Relaxed structures: Cu9In4 with Sb on 2 of 16 In sites

The cell and atoms relaxed within their starting symmetry. The learned potential PET-MAD chose the sites of any additives.

The crystal (Cu36In14Sb2), relaxed in r2SCAN:
{"group": "Cmm2", "cell": {"a": 12.87, "b": 12.946, "c": 9.116}, "sites": [["Cu", "2a", 0, 0, 0.3641], ["Cu", "2a", 0, 0, 0.6478], ["Cu", "2b", 0, 0.5, 0.1465], ["Cu", "2b", 0, 0.5, 0.8463], ["Cu", "4d", 0.0981, 0.5, 0.5978], ["Cu", "4d", 0.1618, 0, 0.8364], ["Cu", "4d", 0.1692, 0.5, 0.3312], ["Cu", "4d", 0.1755, 0.5, 0.0253], ["Cu", "4e", 0, 0.1644, 0.162], ["Cu", "4e", 0, 0.3308, 0.67], ["Cu", "4e", 0, 0.3331, 0.9702], ["Cu", "4e", 0, 0.4043, 0.4035], ["Cu", "8f", 0.1485, 0.1771, 0.6667], ["Cu", "8f", 0.1749, 0.3259, 0.5008], ["Cu", "8f", 0.1797, 0.1546, 0.3264], ["Cu", "8f", 0.1832, 0.1747, 0.01], ["In", "4d", 0.1367, 0, 0.1463], ["In", "4d", 0.1904, 0, 0.5324], ["In", "4e", 0, 0.1959, 0.4575], ["In", "8f", 0.1337, 0.3299, 0.1915], ["In", "8f", 0.1745, 0.3643, 0.8055], ["Sb", "4e", 0, 0.1445, 0.8634]]}
